Relaxed structures: Fm-3m Pt(110) on P-31m Ta2N(10-10)

9 cells of Pt(110) on 4 of Ta2N(10-10), with [1-1-2] along [0001]; the film is strained by +3.3% and +2.1% in the plane and −2.5% along its normal. The learned potential PET-MAD placed the film on the substrate, for up to three pairs of terminations. DFT then relaxed up to 6 Å on each side of the interface, with the rest of the substrate held and the rest of the film rigid, and the same atoms of each slab alone.

The interface (N36Pt81Ta72), relaxed in r2SCAN+rVV10:
189
Lattice="4.9232 0 0 0 21.1165 0 0 0 38.4" pbc="T T F"
N 2.459 2.641 6.952
N 2.459 7.92 6.952
N 2.459 13.199 6.952
N 2.459 18.478 6.952
Ta 3.489 0.927 7.106
Ta 1.423 4.347 7.098
Ta 3.489 6.206 7.106
Ta 1.423 9.627 7.098
Ta 3.489 11.485 7.106
Ta 1.423 14.906 7.098
Ta 3.489 16.764 7.106
Ta 1.423 20.185 7.098
N 0 0.001 8.411
N 0 5.28 8.411
N 0 10.559 8.411
N 0 15.838 8.411
Ta 1.209 1.736 8.481
Ta 3.714 3.539 8.478
Ta 1.209 7.015 8.481
Ta 3.714 8.819 8.478
Ta 1.209 12.294 8.481
Ta 3.714 14.098 8.478
Ta 1.209 17.573 8.481
Ta 3.714 19.377 8.478
Ta 3.705 0.862 10.01
N 2.462 2.643 10.004
Ta 1.208 4.417 10.01
Ta 3.705 6.142 10.01
N 2.462 7.922 10.004
Ta 1.208 9.696 10.01
Ta 3.705 11.421 10.01
N 2.462 13.201 10.004
Ta 1.208 14.975 10.01
Ta 3.705 16.7 10.01
N 2.462 18.48 10.004
Ta 1.208 20.254 10.01
N 2.462 -0.002 11.534
Ta 1.22 1.767 11.538
Ta 3.703 3.51 11.536
N 2.462 5.278 11.534
Ta 1.22 7.046 11.538
Ta 3.703 8.789 11.536
N 2.462 10.557 11.534
Ta 1.22 12.325 11.538
Ta 3.703 14.068 11.536
N 2.462 15.836 11.534
Ta 1.22 17.604 11.538
Ta 3.703 19.347 11.536
Ta 3.71 0.88 13.059
N 0 2.64 13.059
Ta 1.213 4.399 13.059
Ta 3.71 6.159 13.059
N 0 7.919 13.059
Ta 1.213 9.678 13.059
Ta 3.71 11.438 13.059
N 0 13.198 13.059
Ta 1.213 14.958 13.059
Ta 3.71 16.717 13.059
N 0 18.477 13.059
Ta 1.213 20.237 13.059
Ta 1.227 1.756 14.577
Ta 3.723 3.518 14.583
N 2.488 5.284 14.595
Ta 1.234 7.037 14.571
Ta 3.718 8.798 14.561
N 2.465 10.553 14.57
Ta 1.199 12.306 14.552
Ta 3.687 14.084 14.566
N 2.434 15.838 14.602
Ta 1.202 17.6 14.595
Ta 3.694 19.355 14.601
N 2.465 21.114 14.614
N 2.494 2.671 16.112
Ta 1.248 4.411 16.114
Ta 3.761 6.171 16.116
N 2.498 7.917 16.094
Ta 1.231 9.655 16.093
Ta 3.709 11.436 16.085
N 2.423 13.181 16.055
Ta 1.146 14.955 16.119
Ta 3.655 16.721 16.141
N 2.428 18.475 16.146
Ta 1.194 20.231 16.142
Ta 3.704 0.877 16.164
Ta 1.156 12.257 17.537
Ta 1.214 1.771 17.596
Ta 3.796 3.618 17.634
Ta 1.273 7.039 17.627
Ta 3.778 8.823 17.576
Ta 3.598 14.084 17.571
N 0.093 5.327 17.725
N 0.014 10.561 17.695
N 4.806 15.802 17.746
Ta 1.093 17.543 17.691
Ta 3.709 19.378 17.691
N 4.91 0.032 17.791
N 2.386 18.475 18.92
N 2.387 2.671 18.97
N 2.376 13.136 18.963
N 2.547 7.941 19.108
Ta 1.334 9.615 19.126
Ta 1.481 4.427 19.233
Ta 3.802 6.313 19.236
Ta 3.575 11.536 19.185
Ta 0.955 14.577 19.215
Ta 1.263 20.132 19.249
Ta 3.784 1.256 19.286
Ta 3.524 16.806 19.329
Pt 3.909 9.108 20.333
Pt 3.449 14.24 20.372
Pt 1.21 1.66 20.48
Pt 4.197 3.94 20.482
Pt 1.306 6.893 20.517
Pt 4.736 18.628 20.688
Pt 1.257 16.454 20.785
Pt 3.105 20.633 20.947
Pt 0.524 11.194 21.06
Pt 4.101 6.258 21.824
Pt 2.919 11.954 21.77
Pt 0.775 13.779 21.822
Pt 1.741 4.429 21.916
Pt 3.666 1.901 22.095
Pt 3.746 16.219 22.062
Pt 2.161 18.493 22.249
Pt 0.596 20.834 22.166
Pt 2.453 9.51 22.545
Pt 0.077 8.581 22.701
Pt 1.243 2.094 23.429
Pt 4.271 4.19 23.427
Pt 2.266 6.963 23.49
Pt 3.003 13.956 23.465
Pt 1.208 16.092 23.488
Pt 4.573 18.484 23.488
Pt 4.702 11.239 23.609
Pt 2.943 20.802 23.575
Pt 1.902 4.465 24.737
Pt 4.915 6.632 24.655
Pt 2.144 11.449 24.707
Pt 0.431 13.709 24.727
Pt 3.645 2.017 24.849
Pt 3.655 16.181 24.829
Pt 3.56 9.058 24.907
Pt 2.005 18.473 24.881
Pt 0.412 20.834 24.854
Pt 1.149 2.064 26.194
Pt 4.431 4.41 26.194
Pt 2.79 6.757 26.194
Pt 1.149 9.103 26.194
Pt 4.431 11.449 26.194
Pt 2.79 13.796 26.194
Pt 1.149 16.142 26.194
Pt 4.431 18.488 26.194
Pt 2.79 20.834 26.194
Pt 3.613 2.062 27.52
Pt 1.972 4.408 27.52
Pt 0.331 6.754 27.52
Pt 3.613 9.1 27.52
Pt 1.972 11.447 27.52
Pt 0.331 13.793 27.52
Pt 3.613 16.139 27.52
Pt 1.972 18.485 27.52
Pt 0.331 20.832 27.52
Pt 1.154 2.06 28.845
Pt 4.436 4.407 28.845
Pt 2.795 6.753 28.845
Pt 1.154 9.099 28.845
Pt 4.436 11.445 28.845
Pt 2.795 13.792 28.845
Pt 1.154 16.138 28.845
Pt 4.436 18.484 28.845
Pt 2.795 20.83 28.845
Pt 3.622 2.063 30.36
Pt 1.981 4.41 30.36
Pt 0.34 6.756 30.36
Pt 3.622 9.102 30.36
Pt 1.981 11.448 30.36
Pt 0.34 13.795 30.36
Pt 3.622 16.141 30.36
Pt 1.981 18.487 30.36
Pt 0.34 20.833 30.36
Pt 1.163 2.062 31.444
Pt 4.445 4.408 31.444
Pt 2.804 6.755 31.444
Pt 1.163 9.101 31.444
Pt 4.445 11.447 31.444
Pt 2.804 13.793 31.444
Pt 1.163 16.14 31.444
Pt 4.445 18.486 31.444
Pt 2.804 20.832 31.444

The strained slab of Fm-3m Pt(110) alone (Pt81), relaxed in r2SCAN+rVV10:
81
Lattice="4.9232 0 0 0 21.1165 0 0 0 24" pbc="T T F"
Pt 2.87 0.01 6.771
Pt 1.433 2.35 6.793
Pt 0.06 4.718 6.833
Pt 3.737 7.108 6.833
Pt 0.189 9.46 6.85
Pt 3.796 11.829 6.813
Pt 2.365 14.162 6.781
Pt 0.889 16.481 6.767
Pt 4.333 18.801 6.762
Pt 1.244 7.056 7.442
Pt 2.689 9.453 7.548
Pt 2.488 4.665 7.673
Pt 1.361 11.788 7.743
Pt 3.861 2.3 7.765
Pt 4.854 14.122 7.786
Pt 3.37 16.44 7.8
Pt 1.872 18.754 7.808
Pt 0.388 21.074 7.799
Pt 1.193 2.103 9.376
Pt 4.578 4.431 9.39
Pt 3.009 6.772 9.385
Pt 0.862 9.182 9.408
Pt 4.17 11.527 9.393
Pt 2.613 13.851 9.37
Pt 1.05 16.195 9.368
Pt 4.366 18.537 9.368
Pt 2.759 20.883 9.37
Pt 3.407 9.144 10.55
Pt 3.601 2.052 10.61
Pt 2.028 4.399 10.588
Pt 0.424 6.752 10.563
Pt 1.787 11.499 10.602
Pt 0.204 13.832 10.616
Pt 3.533 16.155 10.616
Pt 1.91 18.492 10.619
Pt 0.278 20.83 10.615
Pt 1.084 2.049 12.012
Pt 4.366 4.395 12.012
Pt 2.725 6.741 12.012
Pt 1.084 9.088 12.012
Pt 4.366 11.434 12.012
Pt 2.725 13.78 12.012
Pt 1.084 16.126 12.012
Pt 4.366 18.473 12.012
Pt 2.725 20.819 12.012
Pt 3.548 2.046 13.339
Pt 1.907 4.392 13.339
Pt 0.265 6.739 13.339
Pt 3.548 9.085 13.339
Pt 1.907 11.431 13.339
Pt 0.265 13.778 13.339
Pt 3.548 16.124 13.339
Pt 1.907 18.47 13.339
Pt 0.265 20.816 13.339
Pt 1.089 2.045 14.663
Pt 4.371 4.391 14.663
Pt 2.73 6.737 14.663
Pt 1.089 9.084 14.663
Pt 4.371 11.43 14.663
Pt 2.73 13.776 14.663
Pt 1.089 16.122 14.663
Pt 4.371 18.469 14.663
Pt 2.73 20.815 14.663
Pt 3.557 2.048 16.179
Pt 1.916 4.394 16.179
Pt 0.275 6.74 16.179
Pt 3.557 9.087 16.179
Pt 1.916 11.433 16.179
Pt 0.275 13.779 16.179
Pt 3.557 16.125 16.179
Pt 1.916 18.472 16.179
Pt 0.275 20.818 16.179
Pt 1.098 2.047 17.262
Pt 4.38 4.393 17.262
Pt 2.739 6.739 17.262
Pt 1.098 9.086 17.262
Pt 4.38 11.432 17.262
Pt 2.739 13.778 17.262
Pt 1.098 16.124 17.262
Pt 4.38 18.471 17.262
Pt 2.739 20.817 17.262
